Relaxed surfaces of VNiTe2 (P-3m1)

Miller indices refer to the conventional cell with roughly a = 4.0 Å, c = 5.7 Å. A slab's termination, or an adsorbate's site, needn't be the most stable one. Unless it was free, the lattice is the bulk crystal's, which may come from another functional.

A (01-11) slab (8 Ni, 16 Te and 8 V atoms, net moment 0.5 μB), relaxed in r2SCAN+rVV10 with the first 16 atoms held:
32
Lattice="4.054 0 0 0 13.7711 0 0 0 25.2808" pbc="T T F"
Ni 0 0.734 10.264
Ni 2.027 7.535 10.397
Te 0 3.039 11.645
Te 2.027 9.926 11.614
V 2.027 4.914 11.835
V 0 11.894 11.811
Te 0 6.882 12.032
Te 2.027 13.769 12.001
Ni 0 9.273 13.249
Ni 2.027 2.303 13.382
Te 2.027 4.694 14.598
Te 0 11.578 14.629
V 0 6.662 14.795
V 2.027 13.453 14.82
Te 0 1.65 15.016
Te 2.027 8.537 14.986
Te 2.027 1.466 8.492
Te 0 8.366 8.504
Te 2.027 5.138 8.574
Te 0 12.011 8.57
V 0 3.293 9.038
V 2.027 10.143 9.046
Ni 2.027 12.948 9.636
Ni 0 6.082 9.654
Ni 0 3.929 16.384
Ni 2.027 10.764 16.546
V 0 1.262 17.553
Te 0 6.283 17.643
V 2.027 8.129 17.558
Te 2.027 13.16 17.627
Te 2.027 3.051 18.133
Te 0 9.966 18.145

A (01-12) slab (12 Ni, 24 Te and 12 V atoms), relaxed in r2SCAN+rVV10:
48
Lattice="4.054 0 0 0 18.0914 0 0 0 26.7906" pbc="T T F"
Te 0 5.625 7.201
Te 0 14.671 7.201
Te 0 1.792 7.941
V 2.027 3.821 7.918
Te 0 10.838 7.941
V 2.027 12.867 7.918
Ni 0 8.144 8.054
Ni 0 17.19 8.054
Te 2.027 8.132 9.539
Te 2.027 17.178 9.539
Ni 2.027 1.74 9.904
V 0 6.198 9.95
Ni 2.027 10.785 9.904
V 0 15.243 9.95
Te 2.027 4.367 10.514
Te 2.027 13.413 10.514
Te 0 1.636 11.754
Te 0 10.681 11.754
Ni 0 4.258 12.251
V 2.027 8.817 12.326
Ni 0 13.304 12.251
V 2.027 17.862 12.326
Te 0 6.928 12.685
Te 0 15.973 12.685
Te 2.027 4.12 14.105
Te 2.027 13.166 14.105
V 0 2.231 14.465
Ni 2.027 6.79 14.539
V 0 11.277 14.465
Ni 2.027 15.835 14.539
Te 2.027 0.367 15.037
Te 2.027 9.412 15.037
Te 0 6.681 16.276
Te 0 15.726 16.276
V 2.027 4.85 16.841
V 2.027 13.896 16.841
Ni 0 0.263 16.886
Ni 0 9.308 16.886
Te 0 2.916 17.251
Te 0 11.961 17.251
Ni 2.027 2.904 18.736
Ni 2.027 11.95 18.736
Te 2.027 0.21 18.849
Te 2.027 9.256 18.849
V 0 7.227 18.873
V 0 16.272 18.873
Te 2.027 5.423 19.59
Te 2.027 14.469 19.59
